Relaxed surfaces of Ra2MgO3 (Immm)

Miller indices refer to the conventional cell with roughly a = 4.0 Å, b = 4.1 Å, c = 13.8 Å. A slab's termination, or an adsorbate's site, needn't be the most stable one. Unless it was free, the lattice is the bulk crystal's, which may come from another functional.

A (112) slab (10 Mg, 30 O and 20 Ra atoms), relaxed in r2SCAN+rVV10 with the first 22 atoms held:
60
Lattice="7.5067 0 0 0.4171 11.4228 0 0 0 29.0802" pbc="T T F"
Ra 7.361 2.317 12.698
O 7.404 5.175 12.672
Ra 7.569 8.028 12.698
O 7.612 10.886 12.672
O 4.944 3.698 13.224
O 5.152 9.409 13.224
O 2.483 2.221 13.776
Ra 2.526 5.079 13.751
O 2.692 7.932 13.776
Ra 2.735 10.79 13.751
Mg 4.348 2.152 14.54
Mg 4.556 7.864 14.54
O 6.212 2.084 15.305
Ra 6.377 4.938 15.33
O 6.42 7.796 15.305
Ra 6.586 10.649 15.33
O 3.751 0.607 15.856
O 3.96 6.319 15.856
Ra 1.334 1.988 16.383
O 1.5 4.842 16.408
Ra 1.543 7.7 16.383
O 1.708 10.553 16.408
O 5.524 7.942 8.09
Ra 5.008 10.522 8.414
O 6.491 0.678 8.558
Ra 4.631 5.686 8.63
Mg 6.925 2.333 9.285
Mg 6.877 8 9.479
O 1.317 7.938 9.907
O 5.878 3.726 10.045
Ra 1.207 10.823 9.997
O 1.091 2.375 10.211
Ra 0.94 5.247 10.212
O 6.396 9.635 10.325
O 6.068 6.617 10.626
Ra 3.554 2.411 11.083
O 3.485 5.383 11.119
O 4.023 11.207 11.089
Ra 3.77 8.102 11.153
Mg 5.533 4.972 11.695
Mg 5.774 10.588 11.846
Mg 3.338 5.14 17.234
Mg 3.579 10.756 17.386
Ra 5.342 7.626 17.927
Ra 5.141 1.894 17.997
O 5.089 4.52 17.991
O 5.627 10.345 17.961
O 3.044 9.111 18.454
O 2.716 6.093 18.755
O 0.098 1.93 18.869
Ra 0.665 10.481 18.868
O 2.817 0.579 19.035
Ra 0.398 4.904 19.083
O 0.289 7.789 19.173
Mg 2.235 7.728 19.601
Mg 1.77 1.972 19.795
Ra 4.481 10.042 20.45
O 2.204 3.627 20.523
Ra 4.104 5.206 20.666
O 3.588 7.786 20.99
